Relaxed structures: Cmcm TiSi2(010) on Fm-3m SrO(100)

5 cells of TiSi2(010) on 5 of SrO(100), with [102] along [01-3]; the film is strained by +3.4% and +2.2% in the plane and −1.2% along its normal. The learned potential PET-MAD placed the film on the substrate, for up to three pairs of terminations. DFT then relaxed up to 6 Å on each side of the interface, with the rest of the substrate held and the rest of the film rigid, and the same atoms of each slab alone.

The interface (35 O, 40 Si, 35 Sr and 20 Ti atoms), relaxed in r2SCAN+rVV10:
130
Lattice="3.6408 7.2816 0 -7.2816 3.6408 0 0 0 43.2" pbc="T T F"
Sr 0 0 6.683
Sr -3.641 3.641 6.683
Sr 0 3.641 6.683
Sr -3.641 7.282 6.683
Sr 0 7.282 6.683
O -1.821 1.816 6.754
O -5.462 5.457 6.754
O -1.822 5.457 6.754
O 1.819 5.457 6.754
O -1.822 9.098 6.754
O -0.001 0.001 9.234
Sr -1.82 1.822 9.233
O -3.642 3.642 9.234
O -0.001 3.642 9.234
Sr -5.461 5.463 9.233
Sr -1.82 5.463 9.233
Sr 1.821 5.463 9.233
O -3.642 7.283 9.234
O -0.001 7.283 9.234
Sr -1.82 9.104 9.233
Sr 0 0 11.814
O -1.82 1.82 11.814
Sr -3.641 3.641 11.814
Sr 0 3.641 11.814
O -5.461 5.461 11.814
O -1.82 5.461 11.814
O 1.82 5.461 11.814
Sr -3.641 7.282 11.814
Sr 0 7.282 11.814
O -1.82 9.102 11.814
O 0 0 14.389
Sr -1.82 1.82 14.389
O -3.641 3.641 14.389
O 0 3.641 14.389
Sr -5.461 5.461 14.389
Sr -1.82 5.461 14.389
Sr 1.82 5.461 14.389
O -3.641 7.282 14.389
O 0 7.282 14.389
Sr -1.82 9.102 14.389
Sr 0 0 16.963
O -1.82 1.82 16.963
Sr -3.641 3.641 16.963
Sr 0 3.641 16.963
O -5.461 5.461 16.963
O -1.82 5.461 16.963
O 1.82 5.461 16.963
Sr -3.641 7.282 16.963
Sr 0 7.282 16.963
O -1.82 9.102 16.963
O -0.032 0.02 19.532
Sr -1.81 1.819 19.537
Sr 1.823 5.448 19.502
Sr -5.462 5.462 19.517
Sr -1.831 5.464 19.535
O -3.609 7.263 19.531
O -0.001 7.282 19.507
Sr -1.823 9.117 19.503
O -3.57 3.646 19.591
O -0.071 3.638 19.591
O -5.46 5.463 21.881
O 1.777 5.465 21.894
O -1.779 9.1 21.896
Sr -0.001 7.281 22.023
Sr 0.138 3.602 22.229
Sr -3.778 3.683 22.229
Sr -3.713 7.387 22.157
Sr -3.569 10.819 22.157
O -1.852 1.708 22.437
O -1.792 5.578 22.447
Si -1.958 1.406 24.192
Si -1.683 5.888 24.203
Si -3.657 9.098 25.165
Si 0.717 3.283 25.279
Si -4.388 3.988 25.278
Ti 1.056 5.804 25.386
Ti -1.091 8.749 25.383
Ti 0.363 0.748 25.527
Ti -1.836 3.643 25.544
Ti -4.033 6.523 25.526
Si -0.015 7.279 27.332
Si -0.749 2.179 27.439
Si -3.292 2.53 27.407
Si 2.152 4.387 27.417
Si -0.379 4.745 27.409
Si -2.923 5.097 27.441
Si 2.523 6.908 27.374
Si -2.554 7.648 27.373
Si -2.183 10.168 27.417
Si -5.476 5.458 27.471
Ti 0.708 3.284 29.418
Ti -4.38 3.991 29.418
Ti -1.461 6.203 29.412
Ti 1.43 8.354 29.411
Ti -3.656 9.099 29.391
Si 0.348 0.726 29.96
Si -1.836 3.638 29.96
Si 1.077 5.823 29.96
Si -4.021 6.551 29.96
Si -1.108 8.736 29.96
Si -3.291 2.543 31.519
Si -0.378 4.728 31.519
Si -5.476 5.456 31.519
Si 2.534 6.912 31.519
Si -2.563 7.641 31.519
Ti -0.742 2.178 32.071
Ti 2.171 4.363 32.071
Ti -2.927 5.091 32.071
Ti -0.014 7.275 32.071
Ti -2.198 10.188 32.071
Si 0.35 0.725 34.081
Si 0.716 3.276 34.062
Si -1.835 3.637 34.081
Si -4.381 4.004 34.062
Si 1.078 5.822 34.081
Si -1.469 6.188 34.062
Si -4.019 6.55 34.081
Si 1.444 8.373 34.062
Si -1.106 8.735 34.081
Si -3.653 9.101 34.062
Ti -3.295 2.539 36.03
Ti -0.383 4.724 36.03
Ti -5.48 5.452 36.03
Ti 2.53 6.909 36.03
Ti -2.567 7.637 36.03
Si -0.746 2.173 36.546
Si 2.167 4.357 36.546
Si -2.931 5.086 36.546
Si -0.018 7.27 36.546
Si -2.203 10.183 36.546

The strained slab of Cmcm TiSi2(010) alone (40 Si and 20 Ti atoms), relaxed in r2SCAN+rVV10:
60
Lattice="3.6408 7.2816 0 -7.2816 3.6408 0 0 0 25.6" pbc="T T F"
Si 0.711 3.273 7.095
Si -4.386 4.002 7.095
Si -1.473 6.186 7.095
Si 1.439 8.371 7.095
Si -3.658 9.099 7.095
Ti 0.347 0.725 7.524
Ti -1.837 3.638 7.524
Ti 1.075 5.822 7.524
Ti -4.022 6.55 7.524
Ti -1.109 8.735 7.524
Si -0.746 2.182 9.478
Si -3.294 2.546 9.472
Si 2.167 4.366 9.478
Si -0.382 4.73 9.472
Si -2.93 5.094 9.478
Si -5.479 5.459 9.472
Si 2.531 6.915 9.472
Si -0.018 7.279 9.478
Si -2.566 7.643 9.472
Si -2.202 10.191 9.478
Ti 0.711 3.274 11.457
Ti -4.386 4.002 11.457
Ti -1.474 6.187 11.457
Ti 1.439 8.371 11.457
Ti -3.658 9.099 11.457
Si 0.346 0.726 12.021
Si -1.838 3.639 12.021
Si 1.074 5.823 12.021
Si -4.023 6.551 12.021
Si -1.11 8.736 12.021
Si -3.293 2.544 13.581
Si -0.38 4.728 13.581
Si -5.478 5.457 13.581
Si 2.532 6.913 13.581
Si -2.565 7.641 13.581
Ti -0.744 2.179 14.132
Ti 2.169 4.363 14.132
Ti -2.929 5.091 14.132
Ti -0.016 7.276 14.132
Ti -2.2 10.188 14.132
Si 0.348 0.725 16.143
Si 0.714 3.276 16.124
Si -1.837 3.638 16.143
Si -4.384 4.004 16.124
Si 1.076 5.822 16.143
Si -1.471 6.189 16.124
Si -4.021 6.55 16.143
Si 1.442 8.373 16.124
Si -1.108 8.735 16.143
Si -3.655 9.101 16.124
Ti -3.297 2.54 18.091
Ti -0.385 4.724 18.091
Ti -5.482 5.452 18.091
Ti 2.528 6.909 18.091
Ti -2.569 7.637 18.091
Si -0.748 2.173 18.607
Si 2.164 4.358 18.607
Si -2.933 5.086 18.607
Si -0.02 7.27 18.607
Si -2.205 10.183 18.607

The interface (35 O, 40 Si, 35 Sr and 20 Ti atoms), relaxed in r2SCAN+rVV10:
130
Lattice="3.6408 7.2816 0 -7.2816 3.6408 0 0 0 43.2" pbc="T T F"
Sr 0 0 6.902
Sr -3.641 3.641 6.902
Sr 0 3.641 6.902
Sr -3.641 7.282 6.902
Sr 0 7.282 6.902
O -1.821 1.816 6.973
O -5.462 5.457 6.973
O -1.822 5.457 6.973
O 1.819 5.457 6.973
O -1.822 9.098 6.973
O -0.001 0.001 9.453
Sr -1.82 1.822 9.452
O -3.642 3.642 9.453
O -0.001 3.642 9.453
Sr -5.461 5.463 9.452
Sr -1.82 5.463 9.452
Sr 1.821 5.463 9.452
O -3.642 7.283 9.453
O -0.001 7.283 9.453
Sr -1.82 9.104 9.452
Sr 0 0 12.034
O -1.82 1.82 12.034
Sr -3.641 3.641 12.034
Sr 0 3.641 12.034
O -5.461 5.461 12.034
O -1.82 5.461 12.034
O 1.82 5.461 12.034
Sr -3.641 7.282 12.034
Sr 0 7.282 12.034
O -1.82 9.102 12.034
O 0 0 14.608
Sr -1.82 1.82 14.608
O -3.641 3.641 14.608
O 0 3.641 14.608
Sr -5.461 5.461 14.608
Sr -1.82 5.461 14.608
Sr 1.82 5.461 14.608
O -3.641 7.282 14.608
O 0 7.282 14.608
Sr -1.82 9.102 14.608
Sr 0 0 17.182
O -1.82 1.82 17.182
Sr -3.641 3.641 17.182
Sr 0 3.641 17.182
O -5.461 5.461 17.182
O -1.82 5.461 17.182
O 1.82 5.461 17.182
Sr -3.641 7.282 17.182
Sr 0 7.282 17.182
O -1.82 9.102 17.182
O -7.258 3.658 19.726
O -0.004 3.664 19.739
Sr -5.45 5.462 19.733
Sr -1.789 5.454 19.705
Sr 1.863 5.493 19.727
Sr -1.802 1.816 19.785
O -3.581 3.675 19.757
O -3.579 7.24 19.839
O -0.005 7.26 19.767
Sr -1.795 9.097 19.751
O 1.9 5.543 22.124
O -5.472 5.469 22.182
O -1.719 9.093 22.173
O -1.796 1.887 22.288
Sr -3.721 3.724 22.318
Sr 0.236 3.672 22.279
Sr -0.022 7.274 22.409
Sr -3.647 7.354 22.43
Sr -3.553 10.845 22.365
O -1.657 5.245 22.865
Si -1.754 1.987 24.079
Ti -1.493 4.793 24.761
Ti 0.841 1.784 25.144
Ti -4.253 2.436 25.255
Ti 1.555 6.869 25.306
Si 1.102 4.338 25.471
Si -3.906 5.011 25.52
Ti -3.62 7.604 25.507
Si -3.205 10.159 25.613
Si -1.009 7.225 25.659
Si -0.427 3.178 26.898
Si 0.56 8.413 27.065
Si -5.376 3.967 27.162
Si -2.473 6.116 27.233
Si 2.581 5.431 27.252
Ti -0.614 0.672 27.8
Ti -2.849 3.634 27.804
Ti 0.043 5.756 27.774
Ti -5.058 6.508 27.765
Ti -2.107 8.711 27.796
Si 0.803 1.789 29.724
Si -1.745 2.147 29.733
Si -4.3 2.503 29.738
Si 1.161 4.335 29.741
Si -1.377 4.674 29.736
Si 1.534 6.885 29.74
Si -1.008 7.236 29.745
Si -3.563 7.601 29.745
Si -3.919 5.051 29.759
Si -3.205 10.155 29.765
Ti -0.286 3.237 31.717
Ti -5.384 3.965 31.717
Ti 2.626 5.422 31.717
Ti -2.471 6.15 31.717
Ti 0.442 8.334 31.717
Si -0.649 0.688 32.299
Si -2.834 3.601 32.299
Si 0.079 5.785 32.299
Si -5.019 6.514 32.299
Si -2.106 8.698 32.299
Si 0.806 1.778 33.914
Si -4.291 2.506 33.914
Si -1.378 4.691 33.914
Si 1.534 6.875 33.914
Si -3.563 7.603 33.914
Ti -1.742 2.141 34.368
Ti 1.17 4.325 34.368
Ti -3.927 5.054 34.368
Ti -1.014 7.238 34.368
Ti -3.199 10.151 34.368
Si -0.656 0.688 36.379
Si -0.286 3.233 36.359
Si -2.841 3.601 36.379
Si -5.383 3.961 36.359
Si 2.627 5.417 36.359
Si 0.072 5.785 36.379
Si -2.47 6.146 36.359
Si -5.025 6.513 36.379
Si 0.443 8.33 36.359
Si -2.113 8.698 36.379

The strained slab of Cmcm TiSi2(010) alone (40 Si and 20 Ti atoms), relaxed in r2SCAN+rVV10:
60
Lattice="3.6408 7.2816 0 -7.2816 3.6408 0 0 0 25.6" pbc="T T F"
Ti 0.883 1.783 7.259
Ti -4.215 2.512 7.259
Ti -1.302 4.696 7.259
Ti 1.611 6.88 7.259
Ti -3.486 7.609 7.259
Si -1.666 2.147 7.38
Si 1.247 4.332 7.378
Si -3.85 5.06 7.38
Si -0.938 7.245 7.377
Si -3.122 10.157 7.379
Si -0.21 3.239 9.116
Si -5.307 3.967 9.116
Si 2.703 5.423 9.116
Si -2.394 6.152 9.116
Si 0.518 8.336 9.116
Ti -0.574 0.69 9.73
Ti -2.759 3.603 9.73
Ti 0.154 5.787 9.73
Ti -4.943 6.515 9.73
Ti -2.031 8.7 9.73
Si 0.882 1.783 11.687
Si -1.666 2.147 11.702
Si -4.215 2.511 11.687
Si 1.246 4.332 11.702
Si -1.302 4.695 11.687
Si -3.85 5.06 11.702
Si 1.61 6.88 11.687
Si -0.938 7.244 11.702
Si -3.487 7.608 11.687
Si -3.123 10.157 11.702
Ti -0.21 3.239 13.66
Ti -5.308 3.967 13.66
Ti 2.702 5.424 13.66
Ti -2.395 6.152 13.66
Ti 0.518 8.336 13.66
Si -0.573 0.69 14.242
Si -2.758 3.603 14.242
Si 0.155 5.788 14.242
Si -4.942 6.516 14.242
Si -2.03 8.7 14.242
Si 0.882 1.78 15.857
Si -4.215 2.508 15.857
Si -1.302 4.693 15.857
Si 1.61 6.877 15.857
Si -3.487 7.605 15.857
Ti -1.666 2.143 16.311
Ti 1.246 4.327 16.311
Ti -3.851 5.056 16.311
Ti -0.938 7.24 16.311
Ti -3.123 10.153 16.311
Si -0.58 0.69 18.322
Si -0.209 3.235 18.302
Si -2.765 3.603 18.322
Si -5.306 3.963 18.302
Si 2.703 5.419 18.302
Si 0.148 5.787 18.322
Si -2.394 6.148 18.302
Si -4.949 6.515 18.322
Si 0.519 8.332 18.302
Si -2.037 8.7 18.322

The interface (35 O, 40 Si, 35 Sr and 20 Ti atoms), relaxed in r2SCAN+rVV10:
130
Lattice="3.6408 7.2816 0 -7.2816 3.6408 0 0 0 43.2" pbc="T T F"
Sr 0 0 6.742
Sr -3.641 3.641 6.742
Sr 0 3.641 6.742
Sr -3.641 7.282 6.742
Sr 0 7.282 6.742
O -1.821 1.816 6.812
O -5.462 5.457 6.812
O -1.822 5.457 6.812
O 1.819 5.457 6.812
O -1.822 9.098 6.812
O -0.001 0.001 9.293
Sr -1.82 1.822 9.292
O -3.642 3.642 9.293
O -0.001 3.642 9.293
Sr -5.461 5.463 9.292
Sr -1.82 5.463 9.292
Sr 1.821 5.463 9.292
O -3.642 7.283 9.293
O -0.001 7.283 9.293
Sr -1.82 9.104 9.292
Sr 0 0 11.873
O -1.82 1.82 11.873
Sr -3.641 3.641 11.873
Sr 0 3.641 11.873
O -5.461 5.461 11.873
O -1.82 5.461 11.873
O 1.82 5.461 11.873
Sr -3.641 7.282 11.873
Sr 0 7.282 11.873
O -1.82 9.102 11.873
O 0 0 14.447
Sr -1.82 1.82 14.447
O -3.641 3.641 14.447
O 0 3.641 14.447
Sr -5.461 5.461 14.447
Sr -1.82 5.461 14.447
Sr 1.82 5.461 14.447
O -3.641 7.282 14.447
O 0 7.282 14.447
Sr -1.82 9.102 14.447
Sr 0 0 17.022
O -1.82 1.82 17.022
Sr -3.641 3.641 17.022
Sr 0 3.641 17.022
O -5.461 5.461 17.022
O -1.82 5.461 17.022
O 1.82 5.461 17.022
Sr -3.641 7.282 17.022
Sr 0 7.282 17.022
O -1.82 9.102 17.022
O 0.004 0.011 19.608
Sr -1.819 1.821 19.59
O -3.644 3.644 19.613
O 0.004 3.634 19.612
Sr -5.46 5.46 19.599
Sr -1.821 5.458 19.59
Sr 1.825 5.46 19.584
O -3.64 7.269 19.609
O -0.001 7.282 19.606
Sr -1.824 9.102 19.587
O 1.833 5.454 22.023
O -1.834 9.11 22.039
O -1.825 1.824 22.059
O -1.817 5.449 22.059
O -5.458 5.459 22.117
Sr -3.643 3.628 22.173
Sr 0.006 3.651 22.168
Sr -3.635 7.286 22.175
Sr 0.002 7.278 22.153
Sr 3.635 7.276 22.175
Si -5.35 5.353 25.229
Si -2.389 7.531 25.345
Si -0.587 2.097 25.384
Si -3.223 2.525 25.445
Si -5.649 2.86 25.378
Si -0.207 4.576 25.446
Si -2.873 4.987 25.396
Si 2.574 6.847 25.356
Si 0.1 7.177 25.439
Si -5.05 7.888 25.379
Ti -3.532 9.011 27.335
Ti -1.365 6.071 27.383
Ti 1.563 8.303 27.388
Ti 0.836 3.171 27.46
Ti -4.266 3.915 27.487
Si -1.716 3.545 27.908
Si -6.811 4.271 27.854
Si 1.194 5.73 27.877
Si -3.905 6.462 27.857
Si -0.988 8.641 27.883
Si -3.169 2.441 29.508
Si -0.264 4.65 29.502
Si -5.36 5.367 29.491
Si 2.661 6.819 29.47
Si -2.455 7.552 29.472
Ti -0.625 2.089 30.053
Ti -2.809 5.002 30.053
Ti 0.103 7.186 30.053
Ti -4.994 7.914 30.053
Ti -2.081 10.099 30.053
Si 0.83 3.183 32.019
Si -1.72 3.546 32.034
Si -4.267 3.911 32.019
Si -6.817 4.274 32.034
Si 1.192 5.73 32.034
Si -1.354 6.096 32.019
Si -3.905 6.458 32.034
Si 1.558 8.28 32.019
Si -0.992 8.643 32.034
Si -3.539 9.008 32.019
Ti -3.177 2.452 33.98
Ti -0.264 4.636 33.98
Ti -5.361 5.364 33.98
Ti 2.649 6.821 33.98
Ti -2.448 7.549 33.98
Si -0.625 2.091 34.58
Si -2.81 5.004 34.58
Si 0.103 7.189 34.58
Si -4.994 7.917 34.58
Si -2.082 10.101 34.58
Si 0.834 3.182 36.292
Si -4.263 3.91 36.292
Si -1.35 6.095 36.292
Si 1.563 8.279 36.292
Si -3.535 9.008 36.292
Ti -1.715 3.547 36.446
Ti -6.812 4.275 36.446
Ti 1.198 5.732 36.446
Ti -3.9 6.46 36.446
Ti -0.987 8.644 36.446

The strained slab of Cmcm TiSi2(010) alone (40 Si and 20 Ti atoms), relaxed in r2SCAN+rVV10:
60
Lattice="3.6408 7.2816 0 -7.2816 3.6408 0 0 0 25.6" pbc="T T F"
Si -3.178 2.452 7.249
Si -0.264 4.635 7.249
Si 2.648 6.82 7.25
Si -2.448 7.548 7.249
Si -0.628 2.087 7.274
Si -2.814 5 7.274
Si -5.362 5.364 7.25
Si 0.1 7.183 7.274
Si -4.998 7.912 7.274
Si -2.085 10.097 7.275
Ti 0.827 3.179 9.305
Ti -4.27 3.907 9.305
Ti -1.357 6.092 9.304
Ti 1.555 8.276 9.304
Ti -3.542 9.005 9.304
Si -1.722 3.543 9.743
Si -6.818 4.271 9.744
Si 1.192 5.728 9.743
Si -3.906 6.456 9.744
Si -0.993 8.64 9.743
Si -3.177 2.451 11.367
Si -0.265 4.635 11.367
Si -5.362 5.363 11.367
Si 2.648 6.82 11.367
Si -2.449 7.548 11.367
Ti -0.629 2.087 11.934
Ti -2.813 5 11.934
Ti 0.1 7.184 11.934
Ti -4.998 7.912 11.934
Ti -2.085 10.097 11.934
Si 0.827 3.181 13.9
Si -1.724 3.543 13.915
Si -4.271 3.909 13.9
Si -6.821 4.272 13.915
Si 1.189 5.728 13.915
Si -1.358 6.094 13.9
Si -3.908 6.456 13.915
Si 1.555 8.278 13.9
Si -0.996 8.641 13.915
Si -3.543 9.006 13.9
Ti -3.18 2.45 15.861
Ti -0.268 4.634 15.861
Ti -5.365 5.362 15.861
Ti 2.645 6.819 15.861
Ti -2.452 7.547 15.861
Si -0.629 2.09 16.461
Si -2.813 5.002 16.461
Si 0.099 7.187 16.461
Si -4.998 7.915 16.461
Si -2.085 10.099 16.461
Si 0.831 3.18 18.173
Si -4.266 3.908 18.173
Si -1.354 6.093 18.173
Si 1.559 8.277 18.173
Si -3.538 9.005 18.173
Ti -1.719 3.545 18.327
Ti -6.816 4.273 18.327
Ti 1.194 5.729 18.327
Ti -3.903 6.458 18.327
Ti -0.991 8.642 18.327
